Relaxed structures from a DFT study of the aqueous cleavage of the Si-N bond of SiH(NH2)2-NHSiH3 (a cluster model of hydrogen-rich nitride or polysilazane) by HF; 3 further explicit waters

They can include metastable forms and fragments. Learned potentials proposed many of the starting structures.

The reactants' complex (1 F, 16 H, 3 N, 3 O and 2 Si atoms, singlet), relaxed in B3LYP-D4 in a continuum of water:
25
pbc="F F F"
N 0.347 0.328 1.522
Si 1.229 -0.874 0.473
N 2.742 -0.119 0.213
N 0.398 -1.081 -0.993
Si -0.705 -2.333 -1.479
F -0.206 2.495 0.145
O -2.356 -0.558 1.382
O 1.969 2.31 -1.338
O -2.398 1.342 -0.586
H 0.813 0.524 2.416
H 0.19 1.259 1.015
H 1.177 -2.13 1.243
H 3.406 -0.593 -0.401
H 3.239 0.272 1.014
H 0.52 -0.32 -1.668
H -0.228 -3.006 -2.714
H -2.059 -1.791 -1.75
H -0.774 -3.316 -0.373
H -0.614 -0.026 1.728
H -2.486 0.126 0.675
H -2.994 -0.332 2.075
H 2.353 1.528 -0.888
H 1.128 2.46 -0.834
H -3.119 1.986 -0.542
H -1.571 1.849 -0.336

The products' complex (1 F, 16 H, 3 N, 3 O and 2 Si atoms, singlet), relaxed in B3LYP-D4 in a continuum of water:
25
pbc="F F F"
N 1.107 -0.167 -1.01
Si 0.88 -1.206 0.691
N 1.733 -2.727 -0.34
N -1.805 2.177 0.511
Si -1.064 3.572 -0.2
F 0.205 0.226 1.4
O 0.663 -2.218 2.092
O -2.322 0.014 -1.311
O -0.651 -1.718 0.025
H 0.48 -0.455 -1.768
H 0.917 0.823 -0.836
H 2.275 -0.761 1.055
H 2.743 -2.611 -0.463
H -2.637 2.331 1.082
H -1.173 1.529 0.995
H 0.066 3.093 -1.036
H -0.525 4.57 0.767
H -2.067 4.262 -1.048
H 1.599 -3.594 0.187
H 1.329 -2.046 2.77
H 2.063 -0.218 -1.372
H -2.224 0.824 -0.756
H 1.329 -2.887 -1.268
H -1.185 -2.177 0.687
H -1.737 -0.639 -0.854

An intermediate (1 F, 16 H, 3 N, 3 O and 2 Si atoms, singlet), relaxed in B3LYP-D4 in a continuum of water:
25
pbc="F F F"
N 0.579 1.437 1.17
Si 1.639 -0.089 0.358
N 1.737 0.841 -1.127
N 0.294 -1.15 0.634
Si 0.187 -2.801 0.154
F 2.569 -1.379 -0.326
O -2.544 -0.105 1.635
O -0.655 0.383 -2.488
O -1.976 1.608 -0.449
H 1.138 2.293 1.218
H 0.306 1.218 2.133
H 2.631 0.137 1.439
H 1.677 1.857 -1.085
H 2.491 0.58 -1.762
H -0.571 -0.773 1.025
H -1.166 -3.282 0.548
H 1.185 -3.683 0.815
H 0.32 -3.014 -1.313
H -0.287 1.665 0.658
H -2.407 0.535 0.898
H 0.234 0.482 -2.036
H -0.823 -0.571 -2.503
H -2.352 0.402 2.438
H -2.617 2.25 -0.787
H -1.589 1.159 -1.246

An intermediate (1 F, 16 H, 3 N, 3 O and 2 Si atoms, singlet), relaxed in B3LYP-D4 in a continuum of water:
25
pbc="F F F"
N -1.877 1.838 -0.34
Si -0.078 0.985 -0.479
N 1.775 0.306 -0.707
N -0.48 -0.27 0.79
Si -0.439 0.162 2.459
F 0.296 2.179 -1.702
O -0.677 -0.076 -1.737
O 1.106 -2.612 0.745
O 0.217 -2.662 -1.954
H -2.033 2.503 -1.103
H -2.637 1.152 -0.381
H 0.447 1.943 0.575
H 1.814 -0.615 -1.153
H 2.258 0.222 0.192
H -1.264 -0.877 0.54
H -0.982 -0.962 3.268
H -1.229 1.379 2.81
H 0.958 0.417 2.898
H 2.33 0.944 -1.284
H -0.636 0.335 -2.611
H -1.992 2.36 0.534
H 0.597 -2.794 -1.06
H 2.042 -2.375 0.827
H -0.132 -1.737 -1.909
H 0.616 -1.744 0.783

An intermediate (1 F, 16 H, 3 N, 3 O and 2 Si atoms, singlet), relaxed in B3LYP-D4 in a continuum of water:
25
pbc="F F F"
N -0.005 1.628 1.836
Si 1.193 0.237 1.065
N 1 1.135 -0.537
N 0.022 -0.981 1.382
Si 0.126 -2.663 0.97
F 2.262 -0.883 0.332
O 0.645 -0.774 -2.753
O -1.912 -0.385 -1.888
O -1.588 1.741 -0.464
H -0.349 1.377 2.769
H -0.821 1.791 1.201
H 2.255 0.725 1.969
H -0.017 1.5 -0.63
H 1.637 1.935 -0.63
H -0.854 -0.71 1.825
H 0.232 -2.901 -0.491
H -1.131 -3.292 1.451
H 1.27 -3.346 1.625
H 0.478 2.526 1.941
H -0.307 -0.681 -2.485
H 0.687 -0.417 -3.652
H -2.21 -1.077 -1.281
H 1.163 0.512 -1.347
H -1.835 0.467 -1.316
H -1.939 2.535 -0.892

An intermediate (1 F, 16 H, 3 N, 3 O and 2 Si atoms, singlet), relaxed in B3LYP-D4 in a continuum of water:
25
pbc="F F F"
N -1.888 1.724 -0.299
Si -0.087 0.948 -0.629
N 1.694 0.231 -0.953
N -0.358 -0.309 0.853
Si -0.14 0.387 2.482
F 0.112 2.045 -1.929
O -0.812 -0.248 -1.653
O 1.557 -2.13 0.468
O -0.057 -2.942 -1.475
H -2.592 1.048 0.012
H -1.876 2.482 0.39
H 0.486 1.933 0.355
H 1.832 0.012 -1.944
H 1.872 -0.653 -0.416
H -1.268 -0.774 0.761
H -0.528 -0.639 3.478
H -1 1.58 2.629
H 1.288 0.732 2.636
H 2.422 0.904 -0.696
H -0.862 0.032 -2.578
H -2.248 2.13 -1.169
H 0.579 -2.793 -0.717
H 1.9 -2.554 1.266
H -0.398 -2.033 -1.626
H 0.371 -1.111 0.753
